Relaxed structures: F-43m CdSe(100) on Pm-3m KZnF3(100)

4 cells of CdSe(100) on 5 of KZnF3(100), with [01-1] along [012]; the film is strained by +4.4% and +4.4% in the plane and −6.8% along its normal. The learned potential PET-MAD placed the film on the substrate, for up to three pairs of terminations. DFT then relaxed up to 6 Å on each side of the interface, with the rest of the substrate held and the rest of the film rigid, and the same atoms of each slab alone.

The interface (32 Cd, 75 F, 25 K, 32 Se and 25 Zn atoms), relaxed in r2SCAN+rVV10:
189
Lattice="4.0344 8.0688 0 -8.0688 4.0344 0 0 0 56" pbc="T T F"
F -2.022 2.016 7.592
F -6.057 6.05 7.592
F -2.022 6.05 7.592
F 2.012 6.05 7.592
F -2.022 10.085 7.592
K -4.037 4.032 7.76
K -0.003 4.032 7.76
K -4.037 8.067 7.76
K -0.003 8.067 7.76
K 4.032 8.067 7.76
Zn -2.021 2.017 9.585
F -0.003 2.015 9.628
F -6.055 4.034 9.628
F -2.021 4.034 9.628
F 2.014 4.034 9.628
F -4.037 6.049 9.628
F -0.003 6.049 9.628
Zn -6.055 6.051 9.585
Zn -2.021 6.051 9.585
Zn 2.014 6.051 9.585
F -2.021 8.069 9.628
F 2.014 8.069 9.628
F -4.037 10.083 9.628
Zn -2.021 10.086 9.585
F -0.003 10.083 9.628
F -2.018 2.016 11.614
F -6.053 6.05 11.614
F -2.018 6.05 11.614
F 2.016 6.05 11.614
F -2.018 10.085 11.614
K -4.036 4.03 11.65
K -0.002 4.031 11.65
K -4.036 8.065 11.65
K -0.002 8.065 11.65
K 4.033 8.065 11.65
F -4.034 2.017 13.63
Zn -2.017 2.017 13.63
F 0 2.017 13.63
F -6.052 4.034 13.63
F -2.017 4.034 13.63
F 2.017 4.034 13.63
Zn -6.052 6.052 13.63
F -4.034 6.052 13.63
Zn -2.017 6.052 13.63
F 0 6.052 13.63
Zn 2.017 6.052 13.63
F -2.017 8.069 13.63
F 2.017 8.069 13.63
F -4.034 10.086 13.63
Zn -2.017 10.086 13.63
K 0 0 15.647
F -2.017 2.017 15.647
K -4.034 4.034 15.647
K 0 4.034 15.647
F -6.052 6.052 15.647
F -2.017 6.052 15.647
F 2.017 6.052 15.647
K -4.034 8.069 15.647
K 0 8.069 15.647
F -2.017 10.086 15.647
F -4.034 2.017 17.665
Zn -2.017 2.017 17.665
F 0 2.017 17.665
F -6.052 4.034 17.665
F -2.017 4.034 17.665
F 2.017 4.034 17.665
Zn -6.052 6.052 17.665
F -4.034 6.052 17.665
Zn -2.017 6.052 17.665
F 0 6.052 17.665
Zn 2.017 6.052 17.665
F -2.017 8.069 17.665
F 2.017 8.069 17.665
F -4.034 10.086 17.665
Zn -2.017 10.086 17.665
K 0 0 19.682
F -2.017 2.017 19.682
K -4.034 4.034 19.682
K 0 4.034 19.682
F -6.052 6.052 19.682
F -2.017 6.052 19.682
F 2.017 6.052 19.682
K -4.034 8.069 19.682
K 0 8.069 19.682
F -2.017 10.086 19.682
F -0.001 6.052 21.589
Zn -2.017 2.018 21.67
F 0.015 2.02 21.688
F -2.022 4.034 21.69
Zn -6.044 6.056 21.719
Zn -2.004 6.052 21.688
Zn 2.006 6.052 21.682
F -6.017 8.06 21.669
F -2.049 8.078 21.672
F 2.023 8.071 21.687
Zn -2.023 10.083 21.718
F -0.013 10.084 21.689
F -6.05 4.035 21.762
F -4.032 6.026 21.755
F -4.034 10.112 21.752
K 0.001 0.052 23.682
F -2.015 2.018 23.663
K -4.03 3.986 23.69
K 0.01 4.017 23.683
F 1.817 5.984 23.668
F -1.817 6.121 23.682
K -4.031 8.065 23.663
K -0.013 8.089 23.686
F -6.121 6.159 23.786
F -1.947 9.982 23.785
F -3.882 6.077 25.396
F -4.181 10.057 25.385
F -6.052 4.042 25.527
F -2.006 3.981 25.468
F 2.014 8.118 25.459
Zn -2.018 2.014 25.662
Zn -1.955 5.957 25.691
Zn 1.961 6.147 25.663
Zn -5.825 5.987 25.776
Zn -2.241 10.164 25.77
F 1.885 4.112 25.899
F 0.007 6.058 25.919
F -1.889 7.999 25.931
F -0.03 2.058 25.974
F 0.024 10.057 25.954
Cd 0.617 3.441 27.756
Cd -0.641 8.728 27.779
Se -5.296 6.145 28.258
Se -2.792 10.071 28.254
Se -1.532 4.421 28.545
Se 1.536 7.808 28.556
Cd -4.04 8.109 29.614
Cd -2.026 2.08 29.837
Cd -6.065 4.077 29.75
Cd 0.004 6.106 29.973
Se 0.023 1.061 31.229
Se -4.073 3.085 31.231
Se 2.096 5.039 31.227
Se -2.096 7.166 31.227
Cd 1.005 3.079 32.638
Cd -3.029 5.096 32.638
Cd 3.022 7.113 32.638
Cd -1.012 9.131 32.638
Se -1.012 4.088 34.061
Se -5.046 6.105 34.061
Se 1.005 8.122 34.061
Se -3.029 10.139 34.061
Cd -2.021 2.07 35.484
Cd -6.055 4.088 35.484
Cd -0.003 6.105 35.484
Cd -4.038 8.122 35.484
Se -0.003 1.062 36.908
Se -4.038 3.079 36.908
Se 2.014 5.096 36.908
Se -2.021 7.113 36.908
Cd 1.005 3.079 38.331
Cd -3.029 5.096 38.331
Cd 3.022 7.113 38.331
Cd -1.012 9.131 38.331
Se -1.012 4.088 39.755
Se -5.046 6.105 39.755
Se 1.005 8.122 39.755
Se -3.029 10.139 39.755
Cd -2.021 2.07 41.178
Cd -6.055 4.088 41.178
Cd -0.003 6.105 41.178
Cd -4.038 8.122 41.178
Se -0.003 1.062 42.602
Se -4.038 3.079 42.602
Se 2.014 5.096 42.602
Se -2.021 7.113 42.602
Cd 1.005 3.079 44.025
Cd -3.029 5.096 44.025
Cd 3.022 7.113 44.025
Cd -1.012 9.131 44.025
Se -1.023 4.096 45.451
Se -5.035 6.102 45.452
Se 1.017 8.119 45.452
Se -3.04 10.147 45.451
Cd -2.022 2.074 46.902
Cd -6.054 4.088 46.905
Cd -0.003 6.106 46.905
Cd -4.04 8.126 46.902
Se 0.086 1.246 48.356
Se -4.124 2.909 48.362
Se 1.928 4.926 48.362
Cd -3.009 5.096 48.399
Cd 3.042 7.113 48.399
Se -1.932 7.298 48.356

The strained slab of F-43m CdSe(100) alone (32 Cd and 32 Se atoms), relaxed in r2SCAN+rVV10:
64
Lattice="4.0344 8.0688 0 -8.0688 4.0344 0 0 0 33.6" pbc="T T F"
Cd 1.005 3.081 6.731
Cd -1.012 9.133 6.73
Se -1.195 4.183 6.775
Se -4.863 6.016 6.774
Se 1.189 8.033 6.774
Se -3.213 10.234 6.775
Cd -2.019 2.073 8.239
Cd -6.053 4.09 8.24
Cd -0.001 6.107 8.24
Cd -4.037 8.124 8.239
Se 0.006 1.079 9.688
Se -4.041 3.07 9.688
Se 2.01 5.087 9.688
Se -2.011 7.131 9.688
Cd 1.013 3.081 11.109
Cd -3.022 5.098 11.109
Cd 3.03 7.116 11.109
Cd -1.004 9.133 11.109
Se -1.004 4.09 12.533
Se -5.039 6.107 12.533
Se 1.013 8.124 12.533
Se -3.022 10.142 12.533
Cd -2.013 2.073 13.956
Cd -6.047 4.09 13.956
Cd 0.004 6.107 13.956
Cd -4.03 8.124 13.956
Se 0.004 1.064 15.38
Se -4.03 3.081 15.38
Se 2.021 5.099 15.38
Se -2.013 7.116 15.38
Cd 1.013 3.081 16.803
Cd -3.022 5.098 16.803
Cd 3.03 7.116 16.803
Cd -1.004 9.133 16.803
Se -1.004 4.09 18.227
Se -5.039 6.107 18.227
Se 1.013 8.124 18.227
Se -3.022 10.142 18.227
Cd -2.013 2.073 19.65
Cd -6.047 4.09 19.65
Cd 0.004 6.107 19.65
Cd -4.03 8.124 19.65
Se 0.004 1.064 21.073
Se -4.03 3.081 21.073
Se 2.021 5.099 21.073
Se -2.013 7.116 21.073
Cd 1.013 3.081 22.497
Cd -3.022 5.098 22.497
Cd 3.03 7.116 22.497
Cd -1.004 9.133 22.497
Se -1.016 4.098 23.923
Se -5.027 6.104 23.924
Se 1.025 8.121 23.924
Se -3.033 10.15 23.923
Cd -2.015 2.076 25.374
Cd -6.047 4.091 25.377
Cd 0.005 6.108 25.377
Cd -4.032 8.128 25.374
Se 0.093 1.249 26.828
Se -4.116 2.912 26.834
Se 1.936 4.929 26.834
Se -1.924 7.3 26.828
Cd -3.002 5.098 26.871
Cd 3.05 7.115 26.871

The interface (32 Cd, 75 F, 25 K, 32 Se and 25 Zn atoms), relaxed in r2SCAN+rVV10:
189
Lattice="4.0344 8.0688 0 -8.0688 4.0344 0 0 0 56" pbc="T T F"
F -4.041 2.02 7.349
F -0.006 2.02 7.349
F -6.061 4.033 7.347
F -2.027 4.033 7.347
F 2.008 4.033 7.347
F -4.041 6.055 7.349
F -0.006 6.055 7.349
F -2.027 8.067 7.347
F 2.008 8.067 7.347
F -4.041 10.089 7.349
Zn -2.025 2.018 7.415
Zn -6.059 6.052 7.415
Zn -2.025 6.052 7.415
Zn 2.01 6.052 7.415
Zn -2.025 10.087 7.415
K -4.039 4.034 9.334
K -0.005 4.034 9.334
K -4.039 8.068 9.334
K -0.005 8.068 9.334
K 4.029 8.068 9.334
F -2.021 2.017 9.402
F -6.055 6.051 9.402
F -2.021 6.051 9.402
F 2.013 6.051 9.402
F -2.021 10.085 9.402
Zn -2.021 2.019 11.416
F -0.004 2.017 11.412
F -6.056 4.036 11.413
F -2.022 4.036 11.413
F 2.013 4.036 11.413
Zn -6.055 6.053 11.416
F -4.038 6.051 11.412
Zn -2.021 6.053 11.416
F -0.004 6.051 11.412
Zn 2.013 6.053 11.416
F -2.022 8.071 11.413
F 2.013 8.071 11.413
F -4.038 10.085 11.412
Zn -2.021 10.088 11.416
F -0.004 10.085 11.412
K 0 0 13.427
F -2.017 2.017 13.427
K -4.034 4.034 13.427
K 0 4.034 13.427
F -6.052 6.052 13.427
F -2.017 6.052 13.427
F 2.017 6.052 13.427
K -4.034 8.069 13.427
K 0 8.069 13.427
F -2.017 10.086 13.427
F -4.034 2.017 15.444
Zn -2.017 2.017 15.444
F 0 2.017 15.444
F -6.052 4.034 15.444
F -2.017 4.034 15.444
F 2.017 4.034 15.444
Zn -6.052 6.052 15.444
F -4.034 6.052 15.444
Zn -2.017 6.052 15.444
F 0 6.052 15.444
Zn 2.017 6.052 15.444
F -2.017 8.069 15.444
F 2.017 8.069 15.444
F -4.034 10.086 15.444
Zn -2.017 10.086 15.444
K 0 0 17.461
F -2.017 2.017 17.461
K -4.034 4.034 17.461
K 0 4.034 17.461
F -6.052 6.052 17.461
F -2.017 6.052 17.461
F 2.017 6.052 17.461
K -4.034 8.069 17.461
K 0 8.069 17.461
F -2.017 10.086 17.461
F -4.034 2.017 19.479
Zn -2.017 2.017 19.479
F 0 2.017 19.479
F -6.052 4.034 19.479
F -2.017 4.034 19.479
F 2.017 4.034 19.479
Zn -6.052 6.052 19.479
F -4.034 6.052 19.479
Zn -2.017 6.052 19.479
F 0 6.052 19.479
Zn 2.017 6.052 19.479
F -2.017 8.069 19.479
F 2.017 8.069 19.479
F -4.034 10.086 19.479
Zn -2.017 10.086 19.479
F -2.011 1.973 21.491
K -4.032 4.033 21.456
K 0.001 4.036 21.471
F -6.064 6.085 21.483
F -1.963 6.059 21.497
F 2.004 6.067 21.503
K -4.03 8.075 21.463
K 0.003 8.062 21.474
K 4.029 8.067 21.469
F -2.051 10.077 21.489
F -2.009 4.026 23.428
F -6.062 4.053 23.425
F -4.03 6.053 23.408
F -0.008 10.081 23.408
Zn -2.031 1.997 23.512
F -0.013 2.017 23.465
F 2.009 4.072 23.498
Zn -2 6.038 23.523
Zn -6.056 6.08 23.49
F -2.008 8.061 23.48
F -4.047 10.083 23.52
Zn -2.025 10.095 23.506
F 0.035 6.056 23.614
Zn 2.03 6.05 23.55
F 2.028 8.03 23.575
K -4.066 4.047 25.281
K -3.966 7.96 25.33
K -0.112 3.962 25.416
K -7.944 4.127 25.393
F -6.058 6.108 25.45
K -0.096 8.161 25.418
F -2.085 2.021 25.475
F -2.086 5.982 25.497
F -1.969 10.158 25.471
F 2.163 5.976 25.704
Cd 2.395 5.95 27.932
Se -3.465 8.919 28.505
Se -5.667 4.97 28.558
Se 0.26 7.078 28.619
Se -1.235 2.821 28.673
Cd -3.445 3.913 28.818
Cd -4.589 7.011 29.979
Cd -2.576 10.959 29.99
Cd -0.441 4.967 30.099
Cd 1.561 8.905 30.057
Se -2.562 5.945 31.444
Se -0.499 9.991 31.438
Se 1.536 3.93 31.52
Se 3.552 7.935 31.509
Cd 0.506 1.908 32.894
Cd -3.528 3.925 32.894
Cd 2.523 5.942 32.894
Cd -1.511 7.959 32.894
Se -1.511 2.916 34.318
Se -5.545 4.933 34.318
Se 0.506 6.951 34.318
Se -3.528 8.968 34.318
Cd -0.502 4.933 35.741
Cd -4.537 6.95 35.741
Cd 1.515 8.968 35.741
Cd -2.519 10.985 35.741
Se 1.515 3.925 37.165
Se -2.519 5.942 37.165
Se 3.532 7.959 37.165
Se -0.502 9.976 37.165
Cd 0.506 1.908 38.588
Cd -3.528 3.925 38.588
Cd 2.523 5.942 38.588
Cd -1.511 7.959 38.588
Se -1.511 2.916 40.012
Se -5.545 4.933 40.012
Se 0.506 6.951 40.012
Se -3.528 8.968 40.012
Cd -0.502 4.933 41.435
Cd -4.537 6.95 41.435
Cd 1.515 8.968 41.435
Cd -2.519 10.985 41.435
Se 1.515 3.925 42.858
Se -2.519 5.942 42.858
Se 3.532 7.959 42.858
Se -0.502 9.976 42.858
Cd 0.506 1.908 44.282
Cd -3.528 3.925 44.282
Cd 2.523 5.942 44.282
Cd -1.511 7.959 44.282
Se -1.499 2.913 45.709
Se -5.557 4.942 45.708
Se 0.495 6.959 45.708
Se -3.516 8.965 45.709
Cd -0.504 4.937 47.159
Cd -4.536 6.951 47.162
Cd 1.516 8.969 47.162
Cd -2.521 10.989 47.159
Se 1.604 4.109 48.613
Se -2.605 5.772 48.619
Se 3.446 7.789 48.619
Se -0.413 10.161 48.613
Cd 0.526 1.907 48.656
Cd -1.491 7.959 48.656

The interface (32 Cd, 75 F, 25 K, 32 Se and 25 Zn atoms), relaxed in r2SCAN+rVV10:
189
Lattice="4.0344 8.0688 0 -8.0688 4.0344 0 0 0 56" pbc="T T F"
F -2.022 2.016 6.56
F -6.057 6.05 6.56
F -2.022 6.05 6.56
F 2.012 6.05 6.56
F -2.022 10.085 6.56
K -4.037 4.032 6.728
K -0.003 4.032 6.728
K -4.037 8.067 6.728
K -0.003 8.067 6.728
K 4.032 8.067 6.728
Zn -2.021 2.017 8.553
F -0.003 2.015 8.596
F -6.055 4.034 8.596
F -2.021 4.034 8.596
F 2.014 4.034 8.596
F -4.037 6.049 8.596
F -0.003 6.049 8.596
Zn -6.055 6.051 8.553
Zn -2.021 6.051 8.553
Zn 2.014 6.051 8.553
F -2.021 8.069 8.596
F 2.014 8.069 8.596
F -4.037 10.083 8.596
Zn -2.021 10.086 8.553
F -0.003 10.083 8.596
F -2.018 2.016 10.582
K -4.036 4.03 10.618
K -0.002 4.031 10.618
F -6.053 6.05 10.582
F -2.018 6.05 10.582
F 2.016 6.05 10.582
K -4.036 8.065 10.618
K -0.002 8.065 10.618
K 4.033 8.065 10.618
F -2.018 10.085 10.582
F -4.034 2.017 12.598
Zn -2.017 2.017 12.598
F 0 2.017 12.598
F -6.052 4.034 12.598
F -2.017 4.034 12.598
F 2.017 4.034 12.598
Zn -6.052 6.052 12.598
F -4.034 6.052 12.598
Zn -2.017 6.052 12.598
F 0 6.052 12.598
Zn 2.017 6.052 12.598
F -2.017 8.069 12.598
F 2.017 8.069 12.598
F -4.034 10.086 12.598
Zn -2.017 10.086 12.598
K 0 0 14.615
F -2.017 2.017 14.615
K -4.034 4.034 14.615
K 0 4.034 14.615
F -6.052 6.052 14.615
F -2.017 6.052 14.615
F 2.017 6.052 14.615
K -4.034 8.069 14.615
K 0 8.069 14.615
F -2.017 10.086 14.615
F -4.034 2.017 16.632
Zn -2.017 2.017 16.632
F 0 2.017 16.632
F -6.052 4.034 16.632
F -2.017 4.034 16.632
F 2.017 4.034 16.632
Zn -6.052 6.052 16.632
F -4.034 6.052 16.632
Zn -2.017 6.052 16.632
F 0 6.052 16.632
Zn 2.017 6.052 16.632
F -2.017 8.069 16.632
F 2.017 8.069 16.632
F -4.034 10.086 16.632
Zn -2.017 10.086 16.632
K 0 0 18.65
F -2.017 2.017 18.65
K -4.034 4.034 18.65
K 0 4.034 18.65
F -6.052 6.052 18.65
F -2.017 6.052 18.65
F 2.017 6.052 18.65
K -4.034 8.069 18.65
K 0 8.069 18.65
F -2.017 10.086 18.65
F -4.023 6.063 20.528
F -2.007 4.015 20.588
Zn -2.035 6.058 20.637
F -0.017 6.086 20.615
F -0.009 10.081 20.648
Zn -2.005 2.009 20.672
F 0.033 2.001 20.712
F -6.061 4.043 20.69
F 1.994 4.039 20.652
Zn 1.986 6.044 20.671
Zn -6.02 6.055 20.694
F -2.03 8.095 20.686
F 2.025 8.054 20.696
F -4.065 10.091 20.701
Zn -2.025 10.105 20.685
K -0.12 4.065 22.533
F -2.059 5.912 22.611
K -3.987 8.168 22.623
F -2.081 2.046 22.673
K -4.034 3.963 22.684
F 1.787 5.915 22.733
F -5.59 6.143 22.693
K 3.98 7.983 22.726
K 0.026 8.169 22.651
F -2.059 10.165 22.726
F 0.193 2.09 23.98
F -1.974 7.894 24.245
F -3.985 2.058 24.572
F -2.137 4.189 24.631
Zn -6.07 6.043 24.627
Zn -2.052 6.065 24.637
F 1.913 8.01 24.631
F -4.184 10.015 24.632
Zn -2.002 2.056 24.72
F -6.037 4.083 24.742
Zn 1.92 6.063 24.714
Zn -1.992 10.113 24.762
F -6.006 8.08 25.221
F -4.109 6.251 25.279
F -0.007 5.892 25.385
Se -0.575 2.239 26.661
Cd -4.321 7.939 26.864
Se -2.005 8.994 26.882
Cd -0.397 4.684 27.474
Cd -2.102 1.431 28.462
Cd -2.332 10.9 28.467
Se 1.96 4.146 28.852
Se -2.142 6.07 28.868
Se 3.901 8.112 29.667
Se -4.129 2.136 29.778
Cd -6.918 6.255 30.588
Cd -1.09 7.813 30.556
Cd -2.861 4.327 30.656
Cd -5.143 9.864 30.665
Se -0.99 3.036 32.022
Se -5.025 5.053 32.022
Se 1.027 7.07 32.022
Se -3.007 9.088 32.022
Cd -1.999 1.019 33.445
Cd -6.033 3.036 33.445
Cd 0.018 5.053 33.445
Cd -4.016 7.07 33.445
Se -4.016 2.027 34.869
Se -8.05 4.045 34.869
Se -1.999 6.062 34.869
Se -6.033 8.079 34.869
Cd -3.007 4.045 36.292
Cd -7.042 6.062 36.292
Cd -0.99 8.079 36.292
Cd -5.025 10.096 36.292
Se -0.99 3.036 37.715
Se -5.025 5.053 37.715
Se 1.027 7.07 37.715
Se -3.007 9.088 37.715
Cd -1.999 1.019 39.139
Cd -6.033 3.036 39.139
Cd 0.018 5.053 39.139
Cd -4.016 7.07 39.139
Se -4.016 2.027 40.562
Se -8.05 4.045 40.562
Se -1.999 6.062 40.562
Se -6.033 8.079 40.562
Cd -3.007 4.045 41.986
Cd -7.042 6.062 41.986
Cd -0.99 8.079 41.986
Cd -5.025 10.096 41.986
Se -0.99 3.036 43.409
Se -5.025 5.053 43.409
Se 1.027 7.07 43.409
Se -3.007 9.088 43.409
Cd -1.988 1.042 44.818
Cd 0.007 5.028 44.823
Cd -4.005 7.094 44.818
Cd -2.01 11.08 44.823
Se -4.008 2.038 46.269
Se -8.049 4.053 46.268
Se -1.998 6.07 46.268
Se -6.026 8.09 46.269
Cd -3.505 4.317 47.598
Cd -6.528 5.825 47.591
Cd 2.546 6.334 47.598
Cd -0.477 7.843 47.591
Se -5.059 4.993 49.439
Se 0.993 7.01 49.439

The strained slab of F-43m CdSe(100) alone (32 Cd and 32 Se atoms), relaxed in r2SCAN+rVV10:
64
Lattice="4.0344 8.0688 0 -8.0688 4.0344 0 0 0 38.4" pbc="T T F"
Se -1.001 3.044 7.479
Se -3.017 9.096 7.481
Cd -1.757 1.538 9.317
Cd -0.246 4.55 9.317
Cd -3.773 7.591 9.319
Cd -2.263 10.603 9.318
Se 0.007 0.018 10.648
Se -2.009 6.07 10.648
Se -4.027 2.035 10.652
Se 2.025 4.053 10.651
Cd -3.034 4.062 12.087
Cd -7.029 6.056 12.086
Cd 3.018 6.079 12.087
Cd -0.977 8.073 12.086
Se -0.996 3.043 13.506
Se -5.03 5.06 13.506
Se 1.022 7.078 13.506
Se -3.013 9.095 13.506
Cd -2.004 1.026 14.93
Cd -6.039 3.043 14.93
Cd 0.013 5.06 14.93
Cd -4.021 7.078 14.93
Se -4.021 2.035 16.353
Se -8.056 4.052 16.353
Se -2.004 6.069 16.353
Se -6.039 8.086 16.353
Cd -3.013 4.052 17.777
Cd -7.047 6.069 17.777
Cd -0.996 8.086 17.777
Cd -5.03 10.103 17.777
Se -0.996 3.043 19.2
Se -5.03 5.06 19.2
Se 1.022 7.078 19.2
Se -3.013 9.095 19.2
Cd -2.004 1.026 20.623
Cd -6.039 3.043 20.623
Cd 0.013 5.06 20.623
Cd -4.021 7.078 20.623
Se -4.021 2.035 22.047
Se -8.056 4.052 22.047
Se -2.004 6.069 22.047
Se -6.039 8.086 22.047
Cd -3.013 4.052 23.47
Cd -7.047 6.069 23.47
Cd -0.996 8.086 23.47
Cd -5.03 10.103 23.47
Se -0.996 3.043 24.894
Se -5.03 5.06 24.894
Se 1.022 7.078 24.894
Se -3.013 9.095 24.894
Cd -1.993 1.049 26.302
Cd 0.002 5.035 26.308
Cd -4.011 7.101 26.302
Cd -2.016 11.087 26.308
Se -4.014 2.045 27.754
Se -8.055 4.06 27.752
Se -2.003 6.077 27.752
Se -6.031 8.097 27.754
Cd -3.511 4.324 29.082
Cd -6.534 5.833 29.076
Cd 2.541 6.341 29.082
Cd -0.482 7.85 29.076
Se -5.064 5 30.924
Se 0.987 7.017 30.924
